Relaxed structures: Fm-3m NbN(100) on Fddd TiGe2(111)

8 cells of NbN(100) on 3 of TiGe2(111), with [01-1] along [01-1]; the film is strained by −1.5% and −4.8% in the plane and +1.4% along its normal. The learned potential PET-MAD placed the film on the substrate, for up to three pairs of terminations. DFT then relaxed up to 6 Å on each side of the interface, with the rest of the substrate held and the rest of the film rigid, and the same atoms of each slab alone.

The interface (36 Ge, 48 N, 48 Nb and 18 Ti atoms), relaxed in r2SCAN+rVV10:
150
Lattice="-3.7083 4.8769 0 -11.2106 -4.8769 0 0 0 38.4" pbc="T T F"
Ge -9.914 -2.243 6.884
Ge -8.649 2.634 6.884
Ge -3.676 2.634 6.884
Ge -12.187 0.472 7.525
Ge -7.214 0.472 7.525
Ge -2.241 0.472 7.525
Ti -12.339 -2.051 7.949
Ti -7.366 -2.051 7.949
Ti -6.101 2.826 7.949
Ti -14.79 -0.048 8.836
Ti -9.817 -0.048 8.836
Ti -4.844 -0.048 8.836
Ge -9.825 -2.67 9.333
Ge -8.561 2.207 9.333
Ge -3.588 2.207 9.333
Ge -12.342 -0.67 10.137
Ge -7.369 -0.67 10.137
Ge -2.396 -0.67 10.137
Ge -12.318 -3.287 10.487
Ge -11.053 1.59 10.487
Ge -6.08 1.59 10.487
Ge -9.859 -1.315 11.5
Ge -4.886 -1.315 11.5
Ge -3.622 3.562 11.5
Ti -9.869 -3.931 11.783
Ti -8.604 0.946 11.783
Ti -3.632 0.946 11.783
Ti -6.14 2.906 12.744
Ti -12.37 -1.96 12.764
Ti -7.402 -1.964 12.771
Ge -11.147 0.328 13.105
Ge -6.181 0.313 13.099
Ge -1.206 0.295 13.065
Ge -9.914 -2.678 14.045
Ge -8.695 2.227 14.082
Ge -3.697 2.203 14.058
Ge -8.695 -0.384 14.43
Ge -3.702 -0.44 14.441
Ge -13.686 -0.388 14.47
Ge -12.46 -3.229 15.234
Ge -6.205 1.669 15.314
Ge -7.492 -3.175 15.43
Ti -11.255 -1.008 15.482
Ti -6.244 -0.962 15.633
Ti -4.943 3.88 15.606
Ti -3.654 0.901 16.597
Ti -8.524 0.946 16.653
Ti -9.862 -4.019 16.787
Ge -9.053 -1.556 17.2
Ge -2.743 3.246 17.248
Ge -4.086 -1.534 17.368
Ge -10.907 0.409 17.542
Ge -1.216 0.829 17.559
Ge -5.998 0.855 17.698
N -9.671 -3.939 19.772
N -7.319 -2.092 19.92
N -4.538 3.943 19.915
Nb -9.399 -1.865 20.045
N -11.53 -1.506 19.95
Nb -13.653 -1.138 20.048
N -9.194 0.281 19.993
N -2.663 1.611 20.018
Nb -11.757 -3.636 20.116
Nb -2.904 -0.524 20.123
N -5.008 -0.354 20.097
Nb -11.284 0.636 20.128
Nb -4.788 1.78 20.148
N -6.874 2.211 20.14
Nb -7.108 0.057 20.197
Nb -8.973 2.406 20.18
Nb -9.691 -3.943 22.1
Nb -11.541 -1.483 22.144
Nb -4.501 4.069 22.133
Nb -7.363 -2.184 22.16
Nb -4.985 -0.186 22.243
Nb -9.189 0.36 22.199
Nb -2.699 1.492 22.183
Nb -6.856 2.051 22.26
N -11.786 -3.585 22.443
N -9.452 -1.796 22.442
N -13.634 -1.22 22.423
N -2.909 -0.657 22.413
N -8.943 2.517 22.427
N -7.111 -0.073 22.463
N -11.307 0.601 22.485
N -4.748 1.95 22.457
N -9.694 -3.946 24.453
N -7.341 -2.168 24.487
N -11.54 -1.503 24.523
N -2.67 1.53 24.545
N -4.526 4.041 24.479
N -4.997 -0.222 24.555
N -9.201 0.336 24.558
N -6.868 2.092 24.574
Nb -11.779 -3.609 24.791
Nb -9.427 -1.825 24.783
Nb -13.654 -1.192 24.784
Nb -2.92 -0.633 24.785
Nb -7.108 -0.071 24.792
Nb -11.316 0.61 24.79
Nb -4.754 1.943 24.79
Nb -8.947 2.502 24.784
Nb -9.684 -3.946 26.906
N -11.781 -3.642 26.907
Nb -7.345 -2.117 26.906
N -9.442 -1.813 26.907
Nb -11.538 -1.507 26.906
N -13.635 -1.203 26.907
N -2.91 -0.593 26.907
Nb -5.006 -0.288 26.906
N -7.103 0.016 26.907
Nb -9.199 0.322 26.906
N -11.296 0.626 26.907
Nb -2.667 1.541 26.906
N -4.764 1.845 26.907
Nb -6.86 2.15 26.906
N -8.957 2.455 26.907
Nb -4.521 3.979 26.906
N -9.684 -3.947 29.087
N -7.344 -2.118 29.087
N -11.538 -1.508 29.087
N -5.005 -0.289 29.087
N -9.198 0.32 29.087
N -2.666 1.54 29.087
N -6.859 2.149 29.087
N -4.52 3.978 29.087
Nb -11.779 -3.641 29.316
Nb -9.44 -1.812 29.316
Nb -13.633 -1.203 29.316
Nb -2.908 -0.593 29.316
Nb -7.101 0.017 29.316
Nb -11.294 0.626 29.316
Nb -4.762 1.845 29.316
Nb -8.955 2.455 29.316
Nb -9.672 -3.951 31.254
Nb -7.332 -2.122 31.254
Nb -11.526 -1.512 31.254
Nb -4.993 -0.293 31.254
Nb -9.187 0.317 31.254
Nb -2.654 1.536 31.254
Nb -6.848 2.146 31.254
Nb -4.508 3.974 31.254
N -11.768 -3.645 31.56
N -9.429 -1.816 31.56
N -13.622 -1.206 31.56
N -2.896 -0.597 31.56
N -7.09 0.013 31.56
N -11.283 0.623 31.56
N -4.75 1.842 31.56
N -8.944 2.451 31.56

The strained slab of Fm-3m NbN(100) alone (48 N and 48 Nb atoms), relaxed in r2SCAN+rVV10:
96
Lattice="-3.7083 4.8769 0 -11.2106 -4.8769 0 0 0 25.6" pbc="T T F"
N -9.726 -3.982 6.928
N -7.386 -2.117 6.915
N -11.581 -1.505 6.942
N -5.046 -0.314 6.902
N -9.239 0.285 6.927
N -2.71 1.516 6.889
N -6.901 2.139 6.87
N -4.563 3.97 6.924
Nb -11.824 -3.644 7.289
Nb -9.486 -1.851 7.289
Nb -13.684 -1.238 7.279
Nb -2.954 -0.614 7.253
Nb -7.135 0.017 7.26
Nb -11.33 0.633 7.289
Nb -4.808 1.824 7.267
Nb -8.996 2.425 7.271
Nb -7.402 -2.196 9.247
Nb -5.051 -0.265 9.225
Nb -9.239 0.387 9.246
Nb -2.694 1.545 9.233
Nb -6.909 2.116 9.222
Nb -4.562 3.914 9.238
Nb -9.71 -3.9 9.257
Nb -11.583 -1.613 9.258
N -13.663 -1.179 9.442
N -2.951 -0.607 9.415
N -7.158 -0.037 9.422
N -11.823 -3.73 9.471
N -9.474 -1.756 9.456
N -11.347 0.534 9.456
N -4.803 1.824 9.462
N -8.995 2.502 9.452
N -9.721 -3.936 11.53
N -7.388 -2.152 11.522
N -11.586 -1.559 11.528
N -5.047 -0.296 11.487
N -9.233 0.343 11.515
N -2.706 1.528 11.51
N -6.9 2.127 11.495
N -4.57 3.934 11.51
Nb -11.825 -3.703 11.824
Nb -9.478 -1.783 11.819
Nb -13.674 -1.203 11.82
Nb -2.955 -0.614 11.826
Nb -7.146 -0.009 11.824
Nb -11.341 0.579 11.818
Nb -4.804 1.809 11.831
Nb -8.991 2.475 11.826
Nb -9.724 -3.964 13.932
N -11.821 -3.66 13.933
Nb -7.385 -2.135 13.932
N -9.482 -1.831 13.933
Nb -11.578 -1.526 13.932
N -13.675 -1.221 13.933
N -2.95 -0.612 13.933
Nb -5.046 -0.306 13.932
N -7.143 -0.002 13.933
Nb -9.239 0.303 13.932
N -11.336 0.607 13.933
Nb -2.707 1.522 13.932
N -4.804 1.827 13.933
Nb -6.9 2.132 13.932
N -8.997 2.436 13.933
Nb -4.561 3.961 13.932
N -9.724 -3.965 16.113
N -7.385 -2.136 16.113
N -11.578 -1.527 16.113
N -5.045 -0.307 16.113
N -9.239 0.302 16.113
N -2.706 1.521 16.113
N -6.899 2.131 16.113
N -4.56 3.96 16.113
Nb -11.819 -3.659 16.341
Nb -9.48 -1.831 16.341
Nb -13.674 -1.221 16.341
Nb -2.948 -0.611 16.341
Nb -7.141 -0.002 16.341
Nb -11.334 0.608 16.341
Nb -4.802 1.827 16.341
Nb -8.995 2.437 16.341
Nb -9.712 -3.969 18.28
Nb -7.373 -2.14 18.28
Nb -11.566 -1.53 18.28
Nb -5.034 -0.311 18.28
Nb -9.227 0.298 18.28
Nb -2.694 1.518 18.28
Nb -6.888 2.127 18.28
Nb -4.548 3.956 18.28
N -11.808 -3.663 18.585
N -9.469 -1.834 18.585
N -13.662 -1.225 18.585
N -2.936 -0.615 18.585
N -7.13 -0.005 18.585
N -11.323 0.604 18.585
N -4.791 1.824 18.585
N -8.984 2.433 18.585
